Relaxed point defects in Na5Hf4Au3O12 (Cmcm)

Each is one defect in a periodic cell, named by the atoms that it adds and removes. Nearby atoms may have rearranged, and its site needn't be the most stable one. Unless it was free, the lattice is the bulk crystal's, which may come from another functional.

Na in place of one O atom (Au18Hf24Na31O71, charge -2, atomic moments summing to 0.8 μB), loosely relaxed in r2SCAN:
144
Lattice="-9.7892 0 0 -4.8946 8.4959 0 0 0 -23.3296" pbc="T T T"
Na -6.346 5.682 -23.269
O -2.803 2.022 -22.002
O -6.773 2.002 -21.904
O -11.512 4.886 -21.902
O -9.676 1.627 -21.845
O -4.836 4.613 -21.826
O -9.7 7.312 -21.796
O -6.669 7.642 -21.762
O -12.773 7.671 -21.837
O -7.745 4.919 -21.505
Hf -3.115 3.693 -20.783
Hf -8.113 0.906 -20.698
Hf -1.55 1.019 -20.735
Hf -6.332 3.566 -20.744
Hf -11.405 6.565 -20.74
Hf -8.136 6.705 -20.656
Na -9.613 3.827 -20.411
Na -4.848 6.562 -20.263
O -4.685 2.673 -20.18
O -1.678 2.749 -19.72
O -9.732 0.27 -19.578
O -7.812 2.625 -19.574
O -12.705 5.453 -19.607
O -9.8 5.989 -19.554
O -7.809 8.441 -19.573
Na -4.922 0.748 -19.451
O -11.739 8.253 -19.525
Au -5.318 4.162 -18.07
Au -7.091 5.915 -18.092
Au -9.731 0.233 -17.515
Au -7.847 2.738 -17.498
Na -11.02 2.974 -17.504
Au -12.747 5.509 -17.524
Au -9.826 5.927 -17.491
Au -11.691 8.363 -17.467
Au -7.781 8.372 -17.526
Au -4.004 2.156 -17.221
O -9.765 0.324 -15.473
O -12.768 5.534 -15.464
O -7.837 8.351 -15.484
O -7.908 2.759 -15.449
O -6.748 5.551 -15.365
O -9.773 5.964 -15.445
O -11.634 8.401 -15.434
O -1.77 2.782 -15.318
O -4.888 3.129 -15.194
Na -4.871 6.633 -14.724
Na -4.868 0.954 -14.64
Na -9.745 3.84 -14.51
Hf -8.123 1.004 -14.322
Hf -1.617 1.022 -14.334
Hf -3.235 3.781 -14.293
Hf -6.488 3.86 -14.294
Hf -11.406 6.632 -14.297
Hf -8.082 6.598 -14.316
O -9.767 1.674 -13.209
O -6.768 2.039 -13.186
O -3.055 2.006 -13.172
O -11.611 4.919 -13.17
O -9.79 7.371 -13.223
O -12.843 7.712 -13.242
O -6.728 7.716 -13.214
O -4.881 4.615 -13.111
O -8 4.885 -13.144
Na -6.402 0.03 -11.672
Na -3.37 0.03 -11.679
Na -11.283 2.843 -11.653
Na -8.278 2.857 -11.655
Na -4.892 2.863 -11.661
Na -9.768 5.691 -11.663
Na -6.391 5.684 -11.651
Na -3.393 5.683 -11.653
Na -4.893 8.491 -11.695
O -9.775 3.957 -10.169
O -7.949 0.832 -10.114
O -1.81 0.829 -10.119
O -4.883 1.177 -10.117
O -6.716 3.647 -10.105
O -3.046 3.646 -10.112
O -11.624 6.497 -10.116
O -7.932 6.496 -10.108
O -4.88 6.851 -10.113
Hf -6.523 1.901 -9.014
Hf -3.238 1.898 -9.02
Hf -11.381 4.73 -9.008
Hf -8.17 4.732 -8.998
Hf -13.026 7.56 -9.007
Hf -6.524 7.559 -9.005
Na -9.771 1.884 -8.668
Na -4.883 4.721 -8.641
Na -9.777 7.554 -8.629
O -9.779 5.364 -7.996
O -6.759 0.154 -7.914
O -3.002 0.155 -7.917
O -4.877 2.57 -7.896
O -7.92 2.968 -7.885
O -1.834 2.965 -7.894
O -12.809 5.793 -7.899
O -6.741 5.796 -7.896
O -4.879 8.231 -7.891
Au -1.739 2.901 -5.856
Au -12.778 5.74 -5.851
Au -9.758 6.407 -5.862
Au -6.648 0.108 -5.848
Au -3.069 0.079 -5.84
Au -4.832 2.616 -5.846
Au -7.937 2.912 -5.84
Au -6.736 5.752 -5.843
Au -4.842 8.273 -5.844
O -6.701 0.147 -3.772
O -2.935 0.13 -3.762
O -4.811 2.556 -3.79
O -7.845 2.959 -3.79
O -1.769 2.951 -3.809
O -12.744 5.782 -3.797
O -6.683 5.782 -3.784
O -4.818 8.201 -3.791
O -9.699 5.349 -3.686
Na -9.705 1.863 -3.09
Na -4.816 4.709 -3.067
Na -9.712 7.54 -3.095
Hf -6.448 1.887 -2.678
Hf -3.167 1.884 -2.685
Hf -11.318 4.72 -2.711
Hf -8.096 4.717 -2.676
Hf -12.96 7.543 -2.685
Hf -6.457 7.533 -2.675
O -7.883 0.814 -1.572
O -1.729 0.817 -1.583
O -4.807 1.163 -1.571
O -6.654 3.619 -1.555
O -2.977 3.637 -1.593
O -11.551 6.482 -1.583
O -4.81 6.819 -1.572
O -9.702 3.948 -1.518
O -7.857 6.472 -1.538
Na -8.25 2.713 -0.122
Na -11.144 2.83 -0.114
Na -4.755 2.866 -0.056
Na -9.771 5.723 -0.093
Na -3.336 5.652 -0.057
Na -6.311 0.049 -0.006
Na -3.285 0.054 -0.002
Na -14.619 8.455 -0.026

Na in place of one Hf atom (Au18Hf23Na31O72, charge -3), loosely relaxed in r2SCAN:
144
Lattice="-9.7892 0 0 -4.8946 8.4959 0 0 0 -23.3296" pbc="T T T"
Na -9.812 5.682 -23.267
Na -3.313 5.691 -23.268
Na -11.377 8.492 -23.253
Na -3.401 0.078 -23.209
Na -11.294 2.914 -23.208
Na -4.896 8.413 -23.204
Na -5.045 2.732 -23.096
Na -8.215 3.018 -23.081
Na -6.389 5.644 -23.125
O -6.781 1.773 -21.882
O -4.682 4.582 -21.905
O -8.154 5.018 -21.879
O -9.815 1.671 -21.788
O -3.056 2.012 -21.787
O -11.538 4.864 -21.767
O -9.857 7.414 -21.772
O -12.902 7.598 -21.765
O -6.741 7.71 -21.786
Hf -8.124 1.008 -20.668
Hf -3.34 3.803 -20.682
Hf -11.436 6.622 -20.676
Hf -8.14 6.567 -20.668
Hf -1.647 0.964 -20.611
Na -6.545 3.794 -20.498
Na -4.972 1.006 -20.372
Na -9.725 3.836 -20.371
Na -4.911 6.551 -20.395
O -9.84 0.166 -19.574
O -1.752 2.748 -19.574
O -8.023 8.474 -19.565
O -8.12 2.571 -19.451
O -4.699 3.035 -19.459
O -12.825 5.55 -19.532
O -6.788 5.781 -19.457
O -9.81 5.964 -19.527
O -11.664 8.363 -19.526
Au -9.825 0.179 -17.537
Au -8.019 2.693 -17.48
Au -1.761 2.758 -17.538
Au -4.852 3.039 -17.484
Au -12.847 5.552 -17.506
Au -6.72 5.65 -17.482
Au -9.802 5.917 -17.498
Au -11.627 8.413 -17.5
Au -8.013 8.448 -17.53
O -9.781 0.316 -15.436
O -7.893 2.711 -15.399
O -1.878 2.708 -15.438
O -4.901 3.145 -15.395
O -12.787 5.531 -15.421
O -6.765 5.528 -15.398
O -9.784 5.981 -15.412
O -11.667 8.367 -15.413
O -7.907 8.365 -15.436
Na -4.878 6.63 -14.96
Na -4.889 0.964 -14.923
Na -9.782 3.799 -14.949
Hf -1.631 0.959 -14.358
Hf -8.151 0.962 -14.334
Hf -6.527 3.792 -14.313
Hf -3.253 3.788 -14.336
Hf -11.42 6.622 -14.324
Hf -8.142 6.624 -14.334
O -9.79 1.672 -13.197
O -6.729 2.016 -13.183
O -3.049 2.021 -13.209
O -4.882 4.505 -13.174
O -11.62 4.854 -13.196
O -7.953 4.863 -13.184
O -9.784 7.341 -13.185
O -12.847 7.686 -13.197
O -6.727 7.696 -13.207
Na -6.397 0.041 -11.719
Na -3.38 0.043 -11.72
Na -4.889 2.791 -11.711
Na -11.292 2.869 -11.724
Na -8.284 2.859 -11.709
Na -9.78 5.626 -11.716
Na -6.395 5.7 -11.713
Na -3.385 5.696 -11.715
Na -4.899 8.456 -11.726
O -7.941 0.8 -10.09
O -1.84 0.795 -10.088
O -4.89 1.157 -10.105
O -6.732 3.627 -10.085
O -3.046 3.624 -10.091
O -9.782 3.985 -10.109
O -11.628 6.46 -10.095
O -7.939 6.458 -10.088
O -4.892 6.821 -10.112
Hf -6.529 1.867 -8.982
Hf -3.25 1.866 -8.983
Hf -11.424 4.699 -8.993
Hf -8.144 4.7 -8.984
Hf -13.04 7.532 -8.995
Hf -6.529 7.531 -8.985
Na -9.783 1.862 -8.717
Na -4.891 4.689 -8.708
Na -9.783 7.527 -8.721
O -6.725 0.091 -7.899
O -3.055 0.093 -7.892
O -4.888 2.558 -7.892
O -7.95 2.926 -7.89
O -1.828 2.928 -7.897
O -9.786 5.397 -7.906
O -12.847 5.757 -7.903
O -6.724 5.759 -7.889
O -4.887 8.226 -7.903
Au -3.127 0.045 -5.832
Au -6.652 0.06 -5.846
Au -4.878 2.648 -5.828
Au -8.02 2.873 -5.829
Au -1.755 2.88 -5.841
Au -9.765 5.481 -5.846
Au -12.925 5.698 -5.847
Au -6.646 5.713 -5.83
Au -4.883 8.316 -5.842
O -6.707 0.097 -3.815
O -3.063 0.097 -3.796
O -4.891 2.58 -3.786
O -7.96 2.923 -3.791
O -1.811 2.91 -3.807
O -9.768 5.411 -3.81
O -12.868 5.741 -3.813
O -6.702 5.747 -3.793
O -4.899 8.248 -3.804
Na -9.785 7.535 -2.895
Na -9.784 1.865 -2.843
Na -4.887 4.687 -2.82
Hf -6.533 1.865 -2.662
Hf -3.253 1.875 -2.663
Hf -11.413 4.699 -2.707
Hf -8.142 4.703 -2.664
Hf -13.044 7.533 -2.711
Hf -6.533 7.53 -2.669
O -7.941 0.773 -1.634
O -1.848 0.793 -1.601
O -4.89 1.171 -1.584
O -6.747 3.621 -1.596
O -3.009 3.632 -1.623
O -9.789 4.012 -1.601
O -11.627 6.463 -1.637
O -7.941 6.466 -1.616
O -4.882 6.839 -1.606

Na in place of one Hf atom (Au18Hf23Na31O72, charge -2, atomic moments summing to 1 μB), loosely relaxed in r2SCAN:
144
Lattice="-9.7892 0 0 -4.8946 8.4959 0 0 0 -23.3296" pbc="T T T"
Na -9.809 5.687 -23.294
Na -3.332 5.679 -23.303
Na -11.368 8.492 -23.279
Na -3.399 0.071 -23.244
Na -11.295 2.899 -23.243
Na -6.393 5.63 -23.172
Na -4.895 8.435 -23.24
Na -5.051 2.747 -23.134
Na -8.22 3.004 -23.122
O -6.778 1.771 -21.882
O -4.688 4.581 -21.9
O -8.157 5.013 -21.881
O -9.816 1.664 -21.781
O -3.049 2.014 -21.777
O -11.548 4.862 -21.764
O -9.856 7.408 -21.77
O -12.903 7.6 -21.759
O -6.747 7.708 -21.777
Hf -8.129 0.998 -20.687
Hf -3.329 3.804 -20.703
Hf -11.442 6.619 -20.693
Hf -8.155 6.576 -20.695
Hf -1.645 0.958 -20.621
Na -6.542 3.789 -20.545
Na -4.968 1.009 -20.364
Na -9.721 3.832 -20.364
Na -4.92 6.54 -20.381
O -9.843 0.166 -19.551
O -8.095 2.559 -19.451
O -1.757 2.737 -19.548
O -4.699 3.063 -19.454
O -12.814 5.543 -19.523
O -6.825 5.755 -19.453
O -9.816 5.972 -19.517
O -11.67 8.355 -19.516
O -8.013 8.469 -19.545
Au -9.822 0.201 -17.532
Au -7.968 2.678 -17.487
Au -1.786 2.739 -17.534
Au -4.84 3.091 -17.49
Au -12.814 5.531 -17.507
Au -6.798 5.615 -17.492
Au -9.805 5.956 -17.503
Au -11.638 8.407 -17.504
Au -7.982 8.433 -17.525
O -1.878 2.703 -15.454
O -9.777 0.313 -15.447
O -7.884 2.705 -15.414
O -4.897 3.151 -15.412
O -12.783 5.528 -15.436
O -6.778 5.52 -15.418
O -9.783 5.985 -15.432
O -11.663 8.366 -15.433
O -7.902 8.359 -15.446
Na -4.883 0.964 -14.862
Na -9.773 3.795 -14.9
Na -4.88 6.623 -14.905
Hf -1.629 0.955 -14.353
Hf -8.145 0.961 -14.329
Hf -6.524 3.787 -14.307
Hf -3.25 3.787 -14.33
Hf -11.419 6.619 -14.32
Hf -8.142 6.621 -14.324
O -9.787 1.667 -13.209
O -6.729 2.016 -13.19
O -3.043 2.021 -13.223
O -4.878 4.502 -13.183
O -11.619 4.854 -13.207
O -7.946 4.863 -13.192
O -9.783 7.334 -13.193
O -12.839 7.686 -13.211
O -6.726 7.693 -13.218
Na -6.399 0.026 -11.684
Na -3.375 0.025 -11.684
Na -8.28 2.844 -11.67
Na -4.884 2.814 -11.668
Na -11.289 2.853 -11.698
Na -9.773 5.646 -11.675
Na -6.393 5.679 -11.67
Na -3.377 5.682 -11.681
Na -4.9 8.467 -11.696
O -7.944 0.805 -10.096
O -1.834 0.8 -10.093
O -4.887 1.155 -10.105
O -6.727 3.634 -10.089
O -3.047 3.63 -10.098
O -9.781 3.984 -10.109
O -11.623 6.465 -10.099
O -7.943 6.465 -10.091
O -4.89 6.819 -10.112
Hf -6.526 1.87 -8.982
Hf -3.248 1.87 -8.983
Hf -11.422 4.701 -8.992
Hf -8.144 4.703 -8.981
Hf -13.039 7.536 -8.993
Hf -6.528 7.535 -8.984
Na -9.778 1.868 -8.688
Na -4.891 4.698 -8.675
Na -9.78 7.531 -8.683
O -6.731 0.099 -7.897
O -3.046 0.101 -7.891
O -4.887 2.557 -7.893
O -7.94 2.933 -7.891
O -1.833 2.935 -7.897
O -9.785 5.393 -7.903
O -12.839 5.764 -7.904
O -6.732 5.768 -7.889
O -4.886 8.224 -7.904
Au -6.663 0.068 -5.843
Au -3.118 0.054 -5.831
Au -4.879 2.64 -5.828
Au -8.017 2.879 -5.831
Au -1.764 2.888 -5.841
Au -9.77 5.474 -5.844
Au -12.919 5.702 -5.848
Au -6.661 5.723 -5.83
Au -4.884 8.311 -5.843
O -6.72 0.103 -3.811
O -3.058 0.103 -3.793
O -4.894 2.572 -3.787
O -7.956 2.928 -3.792
O -1.823 2.918 -3.807
O -9.774 5.405 -3.806
O -12.861 5.749 -3.813
O -6.718 5.757 -3.794
O -4.902 8.243 -3.805
Na -9.786 1.868 -2.885
Na -4.892 4.695 -2.879
Na -9.787 7.536 -2.931
Hf -6.536 1.87 -2.663
Hf -3.256 1.879 -2.662
Hf -11.419 4.699 -2.704
Hf -8.146 4.702 -2.666
Hf -13.051 7.535 -2.707
Hf -6.531 7.533 -2.667
O -7.946 0.779 -1.63
O -1.848 0.797 -1.596
O -4.894 1.17 -1.577
O -6.747 3.626 -1.591
O -3.02 3.637 -1.618
O -9.793 4.009 -1.593
O -11.628 6.467 -1.631
O -7.943 6.467 -1.611
O -4.886 6.835 -1.597

Hf in place of one O atom (Au18Hf25Na30O71, charge +2), loosely relaxed in r2SCAN:
144
Lattice="-9.7892 0 0 -4.8946 8.4959 0 0 0 -23.3296" pbc="T T T"
O -11.389 4.347 -21.853
O -9.769 1.612 -21.784
O -6.716 1.877 -21.8
O -4.866 4.362 -21.83
O -8.13 4.524 -21.751
O -3.08 1.799 -21.737
O -6.749 7.464 -21.687
O -12.762 7.484 -21.622
O -9.78 7.22 -21.51
Hf -1.677 0.737 -20.759
Hf -8.054 0.78 -20.767
Hf -9.79 3.584 -20.798
Hf -3.248 3.622 -20.755
Hf -6.479 3.632 -20.716
Na -4.845 6.424 -20.401
Hf -8.198 6.509 -20.363
Hf -11.304 6.623 -20.247
Na -4.799 0.835 -19.998
O -9.784 5.219 -19.827
O -8.136 2.712 -19.721
O -1.605 2.689 -19.723
O -4.863 2.996 -19.597
O -12.771 5.34 -19.647
O -6.697 5.351 -19.608
O -6.759 0.009 -19.499
O -7.79 8.335 -19.498
Au -9.744 0.197 -18.545
Au -9.817 6.841 -17.832
Au -1.827 2.632 -17.604
Au -7.974 2.663 -17.593
Au -12.746 5.515 -17.565
Au -4.889 3.055 -17.529
Au -6.769 5.524 -17.525
Au -6.944 0.058 -17.431
Au -7.674 8.448 -17.434
Na -9.823 4.374 -16.677
O -1.788 2.836 -15.543
O -8.017 2.854 -15.535
O -4.902 3.185 -15.51
O -12.774 5.631 -15.533
O -6.789 5.639 -15.497
O -9.793 0.384 -15.435
O -11.664 8.481 -15.427
O -7.914 8.467 -15.438
O -9.787 6.006 -15.316
Na -4.89 6.714 -14.761
Na -4.893 1.046 -14.629
Hf -8.223 1.024 -14.363
Hf -1.576 1.02 -14.361
Hf -6.546 3.865 -14.364
Hf -3.25 3.866 -14.375
Hf -11.416 6.714 -14.309
Hf -8.169 6.712 -14.297
Na -9.79 3.89 -14.129
O -6.762 2.142 -13.294
O -3.038 2.145 -13.302
O -4.895 4.572 -13.301
O -9.795 1.777 -13.174
O -11.677 4.953 -13.249
O -7.912 4.951 -13.238
O -9.796 7.467 -13.183
O -12.868 7.791 -13.239
O -6.727 7.798 -13.225
Na -9.801 0.038 -11.663
Na -6.425 0.077 -11.658
Na -3.386 0.075 -11.657
Na -6.411 5.722 -11.653
Na -3.4 5.72 -11.661
Na -11.328 2.812 -11.602
Na -8.265 2.813 -11.599
Na -4.907 2.925 -11.649
Na -9.804 5.835 -11.534
O -7.96 0.833 -10.09
O -1.853 0.834 -10.089
O -4.908 1.206 -10.119
O -6.737 3.662 -10.085
O -3.075 3.661 -10.089
O -9.801 4.034 -10.116
O -11.64 6.492 -10.088
O -7.965 6.494 -10.088
O -4.907 6.853 -10.113
Hf -6.541 1.893 -8.982
Hf -3.276 1.893 -8.984
Hf -11.443 4.723 -8.986
Hf -8.163 4.725 -8.986
Hf -13.059 7.558 -8.991
Hf -6.546 7.559 -8.989
Na -9.804 1.881 -8.624
Na -4.908 4.716 -8.635
Na -9.808 7.54 -8.594
O -6.761 0.131 -7.879
O -3.059 0.128 -7.883
O -4.907 2.568 -7.878
O -7.953 2.96 -7.884
O -1.865 2.961 -7.883
O -9.802 5.389 -7.878
O -12.845 5.795 -7.881
O -6.759 5.796 -7.88
O -4.907 8.229 -7.881
Au -6.725 0.05 -5.843
Au -3.094 0.032 -5.843
Au -4.893 2.567 -5.837
Au -7.994 2.865 -5.844
Au -1.826 2.884 -5.846
Au -9.788 5.391 -5.834
Au -12.887 5.695 -5.839
Au -6.718 5.714 -5.841
Au -4.892 8.222 -5.835
O -6.785 0.019 -3.789
O -3.026 0.014 -3.785
O -4.902 2.435 -3.783
O -7.926 2.854 -3.785
O -1.888 2.859 -3.791
O -9.798 5.267 -3.777
O -12.82 5.684 -3.777
O -6.778 5.689 -3.784
O -4.9 8.087 -3.773
Na -9.807 1.77 -3.293
Na -4.911 4.601 -3.167
Na -9.806 7.435 -3.181
Hf -6.534 1.763 -2.71
Hf -3.272 1.763 -2.708
Hf -11.433 4.601 -2.689
Hf -8.162 4.606 -2.69
Hf -13.052 7.427 -2.684
Hf -6.542 7.427 -2.687
O -4.9 1.034 -1.571
O -6.72 3.539 -1.578
O -3.076 3.53 -1.571
O -9.792 3.886 -1.551
O -7.943 0.696 -1.537
O -1.853 0.697 -1.545
O -11.623 6.367 -1.547
O -7.965 6.368 -1.546
O -4.899 6.717 -1.545
Na -8.238 2.632 -0.206
Na -1.545 2.622 -0.206
Na -4.911 2.778 -0.16
Na -4.904 8.467 -0.173
Na -6.437 5.536 -0.06
Na -9.809 5.658 -0.072
Na -11.268 8.319 -0.051
Na -8.303 8.316 -0.051
Na -3.336 5.539 -0.048

Hf in place of one O atom (Au18Hf25Na30O71, charge -2), loosely relaxed in r2SCAN:
144
Lattice="-9.7892 0 0 -4.8946 8.4959 0 0 0 -23.3296" pbc="T T T"
Na -4.758 2.535 -23.18
O -9.644 1.379 -22
O -7.852 4.682 -21.993
O -9.749 7.081 -21.952
O -6.575 7.508 -22.022
O -6.612 1.891 -21.91
O -12.742 7.502 -21.898
O -2.938 1.939 -21.801
O -4.735 4.273 -21.761
O -11.612 4.728 -21.75
Na -9.67 3.727 -21.214
Hf -1.612 0.741 -20.916
Hf -7.955 0.796 -20.898
Na -4.799 6.358 -20.785
Hf -6.489 3.678 -20.687
Hf -11.299 6.508 -20.703
Hf -8.053 6.483 -20.744
Hf -3.138 3.629 -20.503
O -11.034 2.627 -19.947
O -8.167 2.617 -19.909
O -7.843 8.246 -19.859
O -6.622 5.453 -19.845
O -12.809 5.496 -19.593
O -9.692 5.857 -19.626
O -11.509 8.314 -19.61
O -4.907 3.011 -19.497
Na -4.615 0.794 -18.913
Au -14.498 8.242 -18.796
Hf -9.694 2.4 -18.524
Au -2.404 3.22 -17.464
Au -13.05 5.73 -17.524
Au -9.866 5.958 -17.512
Au -11.783 8.412 -17.505
Au -5.179 3.284 -17.413
Au -7.953 3.992 -17.366
Au -6.01 6.51 -17.258
Au -1.837 0.686 -17.249
O -6.953 0.036 -15.46
O -5.049 3.316 -15.357
O -12.955 5.676 -15.445
O -9.915 6.181 -15.447
O -3.168 0.076 -15.252
O -6.89 5.668 -15.29
O -9.908 0.413 -15.155
O -8.089 2.852 -15.124
O -1.902 2.905 -15.09
Na -5.051 1.125 -14.609
Na -9.888 4.016 -14.575
Na -5.003 6.761 -14.517
Hf -11.557 6.783 -14.315
Hf -8.243 6.813 -14.302
Hf -8.326 1.125 -14.207
Hf -1.739 1.104 -14.203
Hf -6.707 3.925 -14.173
Hf -3.38 3.905 -14.214
O -11.758 5.048 -13.169
O -9.943 7.47 -13.163
O -5.009 4.67 -13.066
O -8.124 4.994 -13.081
O -12.924 7.79 -13.128
O -6.848 7.781 -13.055
O -9.889 1.825 -12.964
O -6.747 2.122 -13.034
O -3.27 2.173 -13.04
Na -6.489 0.174 -11.698
Na -3.52 0.179 -11.679
Na -11.396 2.991 -11.667
Na -9.896 5.755 -11.691
Na -6.524 5.848 -11.681
Na -3.489 5.84 -11.675
Na -0.116 0.049 -11.648
Na -5.008 2.922 -11.642
Na -8.378 2.967 -11.636
O -4.972 1.228 -10.051
O -9.869 4.077 -10.069
O -4.972 6.896 -10.062
O -8.025 0.863 -10.025
O -1.92 0.863 -10.031
O -6.811 3.695 -10.026
O -3.133 3.701 -10.025
O -11.71 6.526 -10.042
O -8.037 6.537 -10.024
Hf -6.608 1.931 -8.958
Hf -3.331 1.934 -8.964
Hf -11.503 4.767 -8.965
Hf -8.227 4.768 -8.97
Hf -13.12 7.597 -8.964
Hf -6.613 7.599 -8.963
Na -9.864 1.922 -8.74
Na -4.97 4.755 -8.738
Na -9.866 7.588 -8.734
O -6.787 0.144 -7.863
O -3.149 0.15 -7.861
O -4.968 2.638 -7.856
O -8.049 2.981 -7.864
O -1.887 2.98 -7.867
O -9.863 5.469 -7.864
O -12.937 5.814 -7.863
O -6.786 5.811 -7.871
O -4.969 8.298 -7.86
Au -6.655 5.664 -5.852
Au -6.656 -0.001 -5.843
Au -4.89 2.605 -5.822
Au -8.049 2.81 -5.838
Au -1.763 2.83 -5.845
Au -9.788 5.434 -5.834
Au -12.939 5.648 -5.837
Au -4.889 8.273 -5.825
Au -8.043 8.486 -5.835
O -4.83 2.408 -3.784
O -7.902 2.745 -3.799
O -1.775 2.76 -3.802
O -9.731 5.239 -3.799
O -12.795 5.588 -3.798
O -6.658 5.598 -3.813
O -4.828 8.082 -3.787
O -11.556 8.43 -3.803
O -7.898 8.433 -3.797
Na -9.731 1.699 -2.981
Na -4.835 4.527 -2.968
Na -9.726 7.362 -3.023
Hf -6.463 1.704 -2.701
Hf -3.197 1.708 -2.704
Hf -11.365 4.532 -2.721
Hf -8.082 4.533 -2.742
Hf -12.976 7.363 -2.717
Hf -6.47 7.369 -2.72
O -7.874 0.627 -1.61
O -1.778 0.637 -1.616
O -4.824 0.985 -1.592
O -6.661 3.483 -1.647
O -2.977 3.466 -1.603
O -9.722 3.807 -1.613
O -11.551 6.296 -1.622
O -7.898 6.304 -1.641
O -4.827 6.615 -1.633
Na -9.654 5.538 -0.154
Na -11.242 2.615 -0.093
Na -8.142 2.648 -0.102
Na -6.307 5.456 -0.085
Na -4.788 8.245 -0.101
Na -11.178 8.297 -0.058
Na -8.251 8.257 -0.075
Na -3.269 5.412 -0.009

Hf in place of one O atom (Au18Hf25Na30O71, charge -4), loosely relaxed in r2SCAN:
144
Lattice="-9.7892 0 0 -4.8946 8.4959 0 0 0 -23.3296" pbc="T T T"
Na -4.749 2.567 -23.211
O -9.635 1.383 -21.981
O -7.833 4.707 -21.965
O -6.567 7.524 -21.987
O -6.605 1.919 -21.889
O -9.733 7.085 -21.914
O -12.723 7.517 -21.864
O -2.926 1.963 -21.765
O -4.729 4.294 -21.749
O -11.618 4.75 -21.725
Na -9.668 3.725 -21.263
Hf -7.944 0.814 -20.896
Hf -1.595 0.755 -20.902
Na -4.782 6.388 -20.794
Hf -6.483 3.703 -20.684
Hf -11.282 6.516 -20.694
Hf -8.036 6.493 -20.732
Hf -3.135 3.659 -20.497
O -8.169 2.642 -19.9
O -11.008 2.664 -19.948
O -6.601 5.477 -19.818
O -7.828 8.262 -19.842
O -12.803 5.525 -19.574
O -9.679 5.864 -19.605
O -11.491 8.331 -19.604
O -4.902 3.024 -19.497
Na -4.609 0.812 -18.944
Au -14.464 8.252 -18.783
Hf -9.68 2.406 -18.523
Au -2.364 3.242 -17.48
Au -13.046 5.722 -17.515
Au -9.854 5.969 -17.508
Au -11.783 8.417 -17.511
Au -5.164 3.255 -17.415
Au -7.949 3.987 -17.359
Au -1.824 0.698 -17.26
Au -5.992 6.526 -17.241
O -6.933 0.012 -15.467
O -5.038 3.28 -15.364
O -12.953 5.658 -15.445
O -9.908 6.14 -15.45
O -3.16 0.049 -15.273
O -6.879 5.637 -15.309
O -9.897 0.376 -15.166
O -8.088 2.826 -15.133
O -1.883 2.883 -15.11
Na -5.036 1.092 -14.586
Na -9.878 3.98 -14.532
Na -4.995 6.724 -14.481
Hf -11.547 6.756 -14.308
Hf -8.231 6.79 -14.309
Hf -8.319 1.093 -14.211
Hf -1.729 1.074 -14.215
Hf -6.697 3.89 -14.174
Hf -3.364 3.871 -14.216
O -11.754 5.02 -13.191
O -9.928 7.445 -13.195
O -12.915 7.763 -13.15
O -6.744 2.097 -13.058
O -3.258 2.143 -13.067
O -5 4.639 -13.083
O -8.108 4.975 -13.109
O -6.837 7.753 -13.084
O -9.883 1.803 -12.989
Na -6.472 0.099 -11.668
Na -3.511 0.107 -11.654
Na -9.878 5.77 -11.66
Na -0.106 0.07 -11.61
Na -11.383 2.907 -11.615
Na -8.378 2.902 -11.6
Na -4.993 2.904 -11.627
Na -6.51 5.788 -11.648
Na -3.48 5.768 -11.638
O -4.975 1.153 -10.163
O -11.652 6.563 -10.159
O -8.039 0.87 -10.108
O -1.906 0.858 -10.092
O -6.817 3.707 -10.08
O -3.139 3.71 -10.095
O -9.86 4.065 -10.119
O -8.066 6.553 -10.092
O -4.978 6.885 -10.105
Hf -6.594 1.924 -9.016
Hf -3.363 1.94 -9.003
Hf -11.521 4.79 -9.001
Hf -8.233 4.767 -9.002
Hf -13.104 7.591 -9.02
Hf -6.615 7.599 -9
Na -9.864 7.59 -8.683
Na -9.883 1.923 -8.64
Na -4.958 4.751 -8.545
O -4.981 2.529 -8.013
O -12.831 5.895 -7.99
O -6.818 0.168 -7.881
O -3.114 0.177 -7.876
O -8.025 2.987 -7.885
O -1.947 3.013 -7.897
O -9.868 5.429 -7.874
O -6.868 5.858 -7.931
O -4.964 8.267 -7.882
Au -3.798 5.486 -5.857
Au -6.67 5.674 -5.855
Au -6.691 0.033 -5.85
Au -3.084 0.04 -5.837
Au -7.997 2.841 -5.838
Au -1.955 2.941 -5.838
Au -5.108 3.26 -5.81
Au -9.789 5.359 -5.831
Au -4.884 8.207 -5.83
O -7.877 2.764 -3.777
O -1.826 2.8 -3.773
O -9.732 5.192 -3.779
O -4.818 8.065 -3.769
O -11.586 8.455 -3.8
O -7.854 8.464 -3.784
O -4.826 2.293 -3.664
O -12.688 5.649 -3.667
O -6.75 5.652 -3.746
Na -4.827 4.536 -3.156
Na -9.741 1.714 -3.095
Na -9.717 7.36 -3.13
Hf -6.435 1.701 -2.661
Hf -3.219 1.717 -2.663
Hf -8.082 4.536 -2.692
Hf -11.38 4.554 -2.672
Hf -12.953 7.353 -2.675
Hf -6.465 7.373 -2.686
O -1.757 0.629 -1.555
O -6.647 3.491 -1.601
O -7.912 6.325 -1.568
O -4.822 6.621 -1.586
O -7.86 0.627 -1.538
O -4.817 0.934 -1.482
O -2.98 3.469 -1.527
O -9.704 3.804 -1.537
O -11.494 6.333 -1.509
Na -9.665 5.59 -0.172
Na -11.225 2.566 -0.137
Na -8.141 2.614 -0.139
Na -6.301 5.438 -0.116
Na -8.249 8.222 -0.101
Na -11.161 8.256 -0.083
Na -4.789 8.293 -0.133
Na -3.264 5.403 -0.036
